Relaxed structures: C2/c Nb2O5(100) on P-31m SrSb2O6(10-11)

3 cells of Nb2O5(100) on 2 of SrSb2O6(10-11), with [001] along [1-210]; the film is strained by −3.6% and −4.7% in the plane and +3.3% along its normal. The learned potential PET-MAD placed the film on the substrate, for up to three pairs of terminations. DFT then relaxed up to 6 Å on each side of the interface, with the rest of the substrate held and the rest of the film rigid, and the same atoms of each slab alone.

The interface (36 Nb, 162 O, 24 Sb and 12 Sr atoms), relaxed in r2SCAN+rVV10:
234
Lattice="5.2861 0 0 0 14.0786 0 0 0 53.76" pbc="T T F"
O 3.729 3.114 7.32
O 1.086 10.154 7.32
O 4.782 0.345 7.358
O 2.139 7.385 7.358
Sb 5.244 2.027 8.013
O 0.985 3.767 8.049
Sb 2.601 9.067 8.013
O 3.628 10.806 8.049
Sr 0.146 6.207 8.376
Sr 2.789 13.246 8.376
O 1.722 1.429 8.745
O 4.365 8.469 8.745
Sb 2.661 3.19 8.971
Sb 0.018 10.229 8.971
O 3.3 5.043 9.412
O 0.657 12.082 9.412
O 4.269 2.214 9.704
O 1.625 9.253 9.704
O 0.986 6.155 10.729
O 3.629 13.195 10.729
O 1.959 3.378 10.84
O 4.602 10.417 10.84
Sb 2.644 5.191 11.298
Sb 0.001 12.23 11.298
O 3.63 6.897 11.613
O 0.987 13.937 11.613
Sr 0.02 2.183 11.943
Sr 2.663 9.222 11.943
O 4.29 4.482 12.185
O 1.647 11.521 12.185
Sb 0 6.186 12.472
Sb 2.643 13.225 12.472
O 3.294 0.98 12.911
O 0.651 8.02 12.911
O 1.647 5.215 13.041
O 4.29 12.254 13.041
O 0.996 2.102 14.222
O 3.639 9.142 14.222
O 4.636 6.337 14.351
O 1.992 13.377 14.351
Sb 2.643 1.131 14.79
Sb 0 8.171 14.79
O 3.639 2.835 15.078
O 0.996 9.874 15.078
Sr 2.643 5.147 15.37
Sr 0 12.187 15.37
O 4.29 0.42 15.662
O 1.647 7.459 15.662
Sb 0 2.124 15.95
Sb 2.643 9.163 15.95
O 0.651 3.957 16.389
O 3.294 10.997 16.389
O 1.647 1.153 16.518
O 4.29 8.192 16.518
O 3.639 5.08 17.7
O 0.996 12.119 17.7
O 4.636 2.275 17.829
O 1.992 9.314 17.829
Sb 0 4.108 18.268
Sb 2.643 11.148 18.268
O 0.996 5.812 18.556
O 3.639 12.852 18.556
Sr 2.643 1.085 18.848
Sr 0 8.124 18.848
O 1.647 3.397 19.14
O 4.29 10.437 19.14
Sb 2.643 5.101 19.427
Sb 0 12.14 19.427
O 3.294 6.934 19.866
O 0.651 13.974 19.866
O 4.29 4.13 19.996
O 1.647 11.169 19.996
O 3.639 1.017 21.177
O 0.996 8.057 21.177
O 1.992 5.252 21.307
O 4.636 12.291 21.307
Sb 0 0.046 21.746
Sb 2.643 7.086 21.746
O 3.635 8.796 21.978
O 0.997 1.743 22.053
Sr 5.283 4.066 22.339
Sr 2.632 11.082 22.34
O 4.305 6.373 22.558
O 1.641 13.411 22.64
Sb 2.645 1.042 22.924
Sb 5.278 8.088 22.864
O 3.304 2.857 23.382
O 0.516 9.978 23.378
O 4.288 0.05 23.475
O 1.653 7.158 23.471
O 1.032 4.049 24.641
O 4.519 8.16 24.655
O 2.023 1.164 24.821
O 3.483 11.026 24.804
Sb 2.646 3.035 25.272
Sb 5.096 9.948 25.253
O 3.641 4.765 25.512
Sr 5.245 0.021 25.796
Sr 2.68 7.029 25.824
O 1.448 9.22 25.981
O 0.729 11.638 25.954
O 4.31 2.412 26.157
Sb 0.036 4.166 26.378
Sb 2.459 10.847 26.524
O 0.596 6.042 26.717
O 3.876 9.47 26.79
O 1.58 3.053 26.927
O 3.194 12.578 27.093
O 5.058 0.172 28.269
O 4.947 4.468 28.328
O 2.332 0.87 28.389
O 2.468 5.214 28.384
O 1.929 7.764 28.491
O 2.304 10.425 28.472
Nb 0.863 6.273 28.735
O 5.28 9.599 28.741
Nb 3.359 13.457 28.857
O 4.427 7.176 28.973
Nb 3.6 8.863 29.022
Nb 0.751 1.428 29.416
O 4.425 2.364 29.542
Nb 3.351 3.977 29.466
O 4.401 11.899 29.59
O 1.733 12.671 29.578
Nb 0.735 11.085 29.681
O 1.777 3.016 29.752
O 1.038 5.845 30.7
O 3.514 9.233 30.855
O 3.655 14.056 30.866
O 0.943 0.771 31.147
O 3.645 4.83 31.099
O 0.905 10.123 31.268
O 0.336 3.202 32.341
O 2.965 11.855 32.319
O 0.278 12.506 32.312
O 2.975 2.448 32.353
O 2.892 7.201 32.399
O 0.236 7.782 32.387
Nb 1.392 6.203 32.547
Nb 4.041 13.515 32.573
Nb 4.05 8.781 32.708
Nb 1.421 1.587 32.805
Nb 4.065 4.053 32.81
Nb 1.45 11.017 32.878
O 2.316 0.077 33.617
O 4.934 0.866 33.627
O 2.279 4.782 33.593
O 4.967 5.549 33.608
O 2.324 9.478 33.641
O 4.917 10.222 33.657
O 1.369 2.451 34.715
O 4.011 3.207 34.718
O 1.369 7.144 34.715
O 4.011 7.9 34.718
O 1.369 11.836 34.715
O 4.011 12.593 34.718
Nb 4.89 1.723 35.608
Nb 2.257 3.906 35.617
Nb 4.89 6.416 35.608
Nb 2.257 8.599 35.617
Nb 4.89 11.109 35.608
Nb 2.257 13.292 35.617
O 0.744 0.163 35.983
O 3.377 0.806 35.992
O 0.744 4.855 35.983
O 3.377 5.499 35.992
O 0.744 9.548 35.983
O 3.377 10.192 35.992
O 5.266 2.393 37.358
O 2.634 3.26 37.364
O 5.266 7.086 37.358
O 2.634 7.952 37.364
O 5.266 11.778 37.358
O 2.634 12.645 37.364
O 4.536 0.157 38.726
O 1.885 0.803 38.737
O 4.536 4.85 38.726
O 1.885 5.495 38.737
O 4.536 9.543 38.726
O 1.885 10.188 38.737
Nb 0.373 1.748 39.104
Nb 3.026 3.933 39.11
Nb 0.373 6.441 39.104
Nb 3.026 8.626 39.11
Nb 0.373 11.134 39.104
Nb 3.026 13.318 39.11
O 3.904 2.452 40.002
O 1.257 3.209 40.003
O 3.904 7.145 40.002
O 1.257 7.902 40.003
O 3.904 11.838 40.002
O 1.257 12.595 40.003
O 2.95 0.104 41.085
O 0.306 0.861 41.089
O 2.95 4.797 41.085
O 0.306 5.553 41.089
O 2.95 9.49 41.085
O 0.306 10.246 41.089
Nb 3.833 1.578 41.978
Nb 1.188 4.08 41.972
Nb 3.833 6.271 41.978
Nb 1.188 8.773 41.972
Nb 3.833 10.964 41.978
Nb 1.188 13.466 41.972
O 2.31 2.49 42.356
O 4.953 3.166 42.361
O 2.31 7.183 42.356
O 4.953 7.858 42.361
O 2.31 11.876 42.356
O 4.953 12.551 42.361
O 1.614 0.04 43.718
O 4.254 0.92 43.721
O 1.614 4.733 43.718
O 4.254 5.613 43.721
O 1.614 9.426 43.718
O 4.254 10.306 43.721
Nb 4.427 1.499 45.507
O 0.801 2.547 45.477
O 3.447 3.112 45.48
Nb 1.787 4.146 45.502
Nb 4.427 6.192 45.507
O 0.801 7.24 45.477
O 3.447 7.805 45.48
Nb 1.787 8.839 45.502
Nb 4.427 10.885 45.507
O 0.801 11.933 45.477
O 3.447 12.498 45.48
Nb 1.787 13.532 45.502
O 0.31 0.232 46.41
O 2.948 0.737 46.41
O 0.31 4.925 46.41
O 2.948 5.43 46.41
O 0.31 9.617 46.41
O 2.948 10.123 46.41

The strained slab of C2/c Nb2O5(100) alone (36 Nb and 90 O atoms), relaxed in r2SCAN+rVV10:
126
Lattice="5.2861 0 0 0 14.0786 0 0 0 32" pbc="T T F"
O 2.268 0.75 6.943
O 4.912 9.635 6.943
O 5.04 5.055 6.972
O 2.398 5.328 6.973
O 4.895 0.131 7.091
O 2.256 10.251 7.091
O 4.586 2.626 7.492
O 1.943 7.756 7.497
Nb 0.791 1.491 7.843
Nb 3.435 8.886 7.844
Nb 3.449 4.127 7.862
Nb 0.808 6.249 7.862
Nb 0.727 10.939 7.939
Nb 3.368 13.517 7.941
O 4.292 11.881 8.037
O 1.647 12.58 8.027
O 1.933 3.025 8.182
O 4.579 7.357 8.18
O 3.724 4.736 9.646
O 1.08 5.641 9.647
O 3.533 0.105 9.695
O 0.858 0.945 9.667
O 3.501 9.433 9.668
O 0.893 10.274 9.694
O 2.913 2.502 11.016
O 0.272 7.876 11.017
O 2.896 11.893 11.026
O 0.253 12.563 11.026
O 0.284 3.189 11.064
O 2.927 7.187 11.063
Nb 1.38 1.588 11.385
Nb 4.023 4.093 11.403
Nb 1.381 6.277 11.406
Nb 4.021 8.782 11.383
Nb 1.38 10.965 11.417
Nb 4.021 13.484 11.414
O 2.256 0.114 12.3
O 4.902 0.879 12.3
O 2.27 4.799 12.291
O 4.911 5.579 12.29
O 2.262 9.499 12.302
O 4.896 10.264 12.298
O 1.337 2.465 13.377
O 3.979 3.222 13.38
O 1.337 7.158 13.377
O 3.979 7.915 13.38
O 1.337 11.851 13.377
O 3.979 12.607 13.38
Nb 4.858 1.738 14.27
Nb 2.225 3.921 14.279
Nb 4.858 6.431 14.27
Nb 2.225 8.614 14.279
Nb 4.858 11.124 14.27
Nb 2.225 13.306 14.279
O 0.712 0.177 14.645
O 0.712 4.87 14.645
O 0.712 9.563 14.645
O 3.345 0.821 14.654
O 3.345 5.513 14.654
O 3.345 10.206 14.654
O 5.234 2.407 16.02
O 2.603 3.274 16.026
O 5.234 7.1 16.02
O 2.603 7.967 16.026
O 5.234 11.793 16.02
O 2.603 12.66 16.026
O 4.504 0.172 17.388
O 1.854 0.817 17.399
O 4.504 4.865 17.388
O 1.854 5.51 17.399
O 4.504 9.557 17.388
O 1.854 10.203 17.399
Nb 0.341 1.763 17.766
Nb 2.995 3.947 17.772
Nb 0.341 6.456 17.766
Nb 2.995 8.64 17.772
Nb 0.341 11.148 17.766
Nb 2.995 13.333 17.772
O 3.873 2.466 18.664
O 1.225 3.224 18.665
O 3.873 7.159 18.664
O 1.225 7.917 18.665
O 3.873 11.852 18.664
O 1.225 12.61 18.665
O 2.918 0.119 19.747
O 2.918 4.812 19.747
O 2.918 9.505 19.747
O 0.274 0.875 19.751
O 0.274 5.568 19.751
O 0.274 10.261 19.751
Nb 3.801 1.593 20.64
Nb 1.156 4.095 20.634
Nb 3.801 6.286 20.64
Nb 1.156 8.787 20.634
Nb 3.801 10.978 20.64
Nb 1.156 13.48 20.634
O 2.278 2.505 21.018
O 4.921 3.18 21.023
O 2.278 7.198 21.018
O 4.921 7.873 21.023
O 2.278 11.891 21.018
O 4.921 12.566 21.023
O 1.582 0.055 22.38
O 4.223 0.935 22.383
O 1.582 4.748 22.38
O 4.223 5.628 22.383
O 1.582 9.44 22.38
O 4.223 10.32 22.383
O 0.77 2.562 24.139
O 3.416 3.127 24.142
O 0.77 7.254 24.139
O 3.416 7.819 24.142
O 0.77 11.947 24.139
O 3.416 12.512 24.142
Nb 4.396 1.514 24.169
Nb 1.755 4.161 24.164
Nb 4.396 6.207 24.169
Nb 1.755 8.853 24.164
Nb 4.396 10.9 24.169
Nb 1.755 13.546 24.164
O 0.278 0.246 25.072
O 2.916 0.752 25.072
O 0.278 4.939 25.072
O 2.916 5.445 25.072
O 0.278 9.632 25.072
O 2.916 10.137 25.072
